Relaxed crystal structures

Li2NiP2 (P21/c), relaxed in r2SCAN+rVV10:
{"group": "P2_1/c", "cell": {"a": 4.231, "b": 5.627, "c": 5.637, "beta": 87.35}, "sites": [["Li", "4e", 0.4617, 0.7005, 0.1589], ["Ni", "2a", 0, 0, 0], ["P", "4e", 0.057, 0.3631, 0.1344]]}

Na2PdP2 (P21/c), relaxed in r2SCAN+rVV10:
{"group": "P2_1/c", "cell": {"a": 4.788, "b": 6.059, "c": 6.075, "beta": 88.23}, "sites": [["Na", "4e", 0.47, 0.7028, 0.1656], ["Pd", "2a", 0, 0, 0], ["P", "4e", 0.0526, 0.3721, 0.126]]}

Na2PtP2 (P21/c), relaxed in r2SCAN+rVV10:
{"group": "P2_1/c", "cell": {"a": 4.892, "b": 5.98, "c": 6.006, "beta": 86.81}, "sites": [["Na", "4e", 0.4588, 0.7191, 0.1659], ["Pt", "2a", 0, 0, 0], ["P", "4e", 0.0668, 0.3728, 0.1237]]}

Na2PdP2 (P21/c), relaxed in r2SCAN+rVV10:
{"group": "P2_1/c", "cell": {"a": 5.578, "b": 6.023, "c": 6.07, "beta": 119.25}, "sites": [["Na", "4e", 0.4549, 0.734, 0.3745], ["Pd", "2a", 0, 0, 0], ["P", "4e", 0.0633, 0.373, 0.1547]]}

Na2PdP2 (Pbca), relaxed in r2SCAN+rVV10:
{"group": "Pbca", "cell": {"a": 6.107, "b": 6.036, "c": 9.672}, "sites": [["Na", "8c", 0.6404, 0.2887, 0.2502], ["Pd", "4a", 0, 0, 0], ["P", "8c", 0.372, 0.1261, 0.0234]]}
